Relaxed surfaces of Ba2SbLuO6 (Fm-3m)

Miller indices refer to the conventional cell with roughly a = 8.3 Å. A slab's termination, or an adsorbate's site, needn't be the most stable one. Unless it was free, the lattice is the bulk crystal's, which may come from another functional.

A (100) slab (6 Ba, 3 Lu, 18 O and 3 Sb atoms), relaxed in r2SCAN with the first 10 atoms held:
30
Lattice="5.9146 0 0 0 5.9146 0 0 0 26.3536" pbc="T T F"
Lu 0 0 12.082
O 1.548 1.548 12.082
O 4.367 1.548 12.082
Sb 2.957 2.957 12.082
O 1.548 4.367 12.082
O 4.367 4.367 12.082
O 2.957 2.957 14.075
Ba 2.957 0 14.173
Ba 0 2.957 14.173
O 0 0 14.271
O 1.394 1.394 7.933
O 4.521 1.394 7.933
Lu 2.957 2.957 7.914
O 1.394 4.521 7.933
O 4.521 4.521 7.933
Sb 0 0 8.026
Ba 2.957 0 9.935
Ba 0 2.957 9.935
O 0 0 9.953
O 2.957 2.957 10.033
Sb 0 0 16.282
O 1.409 1.409 16.272
O 4.505 1.409 16.272
Lu 2.957 2.957 16.32
O 1.409 4.505 16.272
O 4.505 4.505 16.272
Ba 2.957 0 18.23
Ba 0 2.957 18.23
O 0 0 18.269
O 2.957 2.957 18.446

A (210) slab (12 Ba, 6 Lu, 36 O and 6 Sb atoms), relaxed in r2SCAN:
60
Lattice="8.3645 0 0 -4.1823 9.3518 0 0 0 27.0222" pbc="T T F"
O 0.075 3.864 8.109
Ba 1.999 8.718 8.108
O 2.065 5.821 8.549
O 4.49 1.139 8.858
O -1.998 5.559 8.88
Sb 0.041 5.558 8.943
O -0.195 0.803 8.963
Lu 4.21 5.734 9.027
Ba 1.972 2.493 9.398
O 0.067 7.433 9.475
Ba 6.36 2.769 9.731
O 4.135 7.487 9.988
Lu 4.125 0.044 10.633
O 4.063 4.458 10.615
Sb 8.353 0.008 10.733
O 1.967 0.068 10.74
O 0.137 4.918 10.76
O 2.162 9.232 10.83
O -0.04 1.842 11.532
Ba -2.057 6.609 11.692
Ba 2.065 6.598 11.733
O 4.191 1.892 11.802
O 6.171 3.809 12.438
Sb 4.177 3.726 12.529
O 4.248 8.545 12.548
Lu 0.015 3.725 12.579
O 2.197 3.727 12.637
O -0.089 8.236 12.629
O 4.193 5.588 13.269
Ba 2.12 0.946 13.512
Ba 6.244 0.924 13.511
O -0.01 5.634 13.753
O 4.271 2.986 14.393
O 1.985 7.496 14.385
Lu 4.167 7.497 14.443
O -0.066 2.677 14.475
Sb 0.005 7.496 14.493
O -1.989 7.413 14.584
O -0.009 9.33 15.22
Ba 2.118 4.624 15.289
Ba 6.239 4.613 15.33
O 0.04 0.028 15.491
O 2.02 1.99 16.192
O 6.397 1.803 16.282
Sb 0.012 1.862 16.289
O 4.045 6.304 16.262
Lu 4.239 1.826 16.389
O 0.119 6.764 16.407
O 0.048 3.735 17.034
Ba -2.177 8.453 17.292
O 4.116 3.79 17.547
Ba 2.21 8.729 17.624
Lu -0.027 5.488 17.995
O 0.195 1.067 18.06
O -2.184 5.664 18.142
Sb 4.141 5.664 18.079
O 3.874 0.731 18.165
O 2.117 5.401 18.474
Ba 2.183 2.504 18.914
O 4.107 7.358 18.913

A (311) slab (10 Ba, 5 Lu, 30 O and 5 Sb atoms), relaxed in r2SCAN with the first 16 atoms held:
50
Lattice="5.9146 0 0 -2.9573 9.8083 0 0 0 28.41" pbc="T T F"
Sb 2.957 0.892 12.343
O 1.548 2.166 12.944
O 4.367 2.166 12.944
Ba 0 7.133 12.974
O 2.957 7.092 13.062
Lu 0 3.567 13.604
O 2.957 0.042 14.146
Ba 0 0 14.235
O 1.548 4.967 14.264
O 4.367 4.967 14.264
Sb 2.957 6.242 14.865
Ba 2.957 2.675 15.496
O -1.548 7.516 15.466
O 1.548 7.516 15.466
O 0 2.633 15.584
Lu 0 8.917 16.126
O 2.967 1.122 7.627
O -0.016 6.414 8.144
Ba 2.968 6.483 8.088
Lu 2.958 2.779 8.677
Ba 0.003 8.967 8.987
O 2.965 8.767 9.089
O 1.404 4.084 9.204
O 4.516 4.074 9.214
Sb 0 5.376 9.783
Ba 0 1.755 10.43
O 2.954 1.768 10.545
O -1.444 6.538 10.56
O 1.443 6.545 10.551
Lu 2.958 8.056 11.039
O 0.005 4.428 11.622
Ba 2.957 4.51 11.665
O -1.425 9.455 11.797
O 1.427 9.458 11.793
Ba 0 5.267 16.604
O 2.958 5.416 16.719
O 1.439 0.513 16.813
O 4.476 0.513 16.814
Sb 0 1.796 17.46
Ba 2.957 8.167 17.932
O 1.468 3.069 18.021
O 4.448 3.07 18.022
O -0.001 8.043 18.158
Lu 2.957 4.502 18.56
O 0.002 0.777 19.118
Ba 2.956 0.839 19.255
O -1.516 5.946 19.401
O 1.511 5.943 19.398
Sb -0.001 6.992 19.773
O 0.001 8.371 20.99

A (211) slab (12 Ba, 6 Lu, 36 O and 6 Sb atoms), relaxed in r2SCAN:
60
Lattice="5.9146 0 0 0 14.4878 0 0 0 26.1244" pbc="T T F"
O 2.858 10.855 7.504
O 2.799 3.699 7.565
Ba 3.055 8.694 8.289
Ba 2.797 1.295 8.829
O 5.588 8.804 8.933
Sb 2.887 4.857 8.99
Lu 2.857 12.167 8.967
O 5.869 1.447 9.058
O 4.458 5.788 9.413
O 1.524 6.059 9.443
O 1.307 13.419 9.617
O 4.369 13.474 9.599
Lu 5.817 7.328 10.313
Sb 5.807 0.079 10.426
Ba 5.826 10.787 10.417
O 2.813 3.628 10.466
O 2.886 10.736 10.508
Ba 5.815 3.56 10.672
O 1.338 1.133 11.416
O 4.381 1.169 11.39
O 1.403 8.477 11.444
O 4.239 8.38 11.481
O 5.79 13.351 12.025
O 5.794 5.93 12.233
Sb 2.854 9.607 12.185
Ba 2.855 13.342 12.22
Ba 2.842 6.124 12.349
Lu 2.854 2.38 12.36
O 4.275 10.796 12.947
O 1.471 10.837 12.952
O 1.318 3.692 13.178
O 4.428 3.651 13.172
Ba 5.799 8.364 13.775
Lu 5.811 12.108 13.764
Ba 5.813 1.145 13.905
Sb 5.812 4.881 13.939
O 2.837 8.558 13.891
O 2.833 1.137 14.099
O 1.282 6.107 14.643
O 4.36 6.011 14.68
O 1.424 13.318 14.735
O 4.295 13.355 14.709
Ba 2.858 10.928 15.453
O 5.843 3.751 15.617
Ba 2.869 3.701 15.708
O 5.771 10.86 15.659
Sb 2.85 14.409 15.698
Lu 2.86 7.16 15.811
O 1.412 1.014 16.525
O 4.264 1.069 16.507
O 4.481 8.429 16.681
O 1.501 8.7 16.711
Sb 5.845 9.63 17.134
O 2.912 13.041 17.066
Lu 5.814 2.321 17.157
O 2.631 5.684 17.192
Ba 5.754 13.193 17.295
Ba 0.097 5.794 17.836
O 5.815 3.633 18.62
O 5.756 10.788 18.559
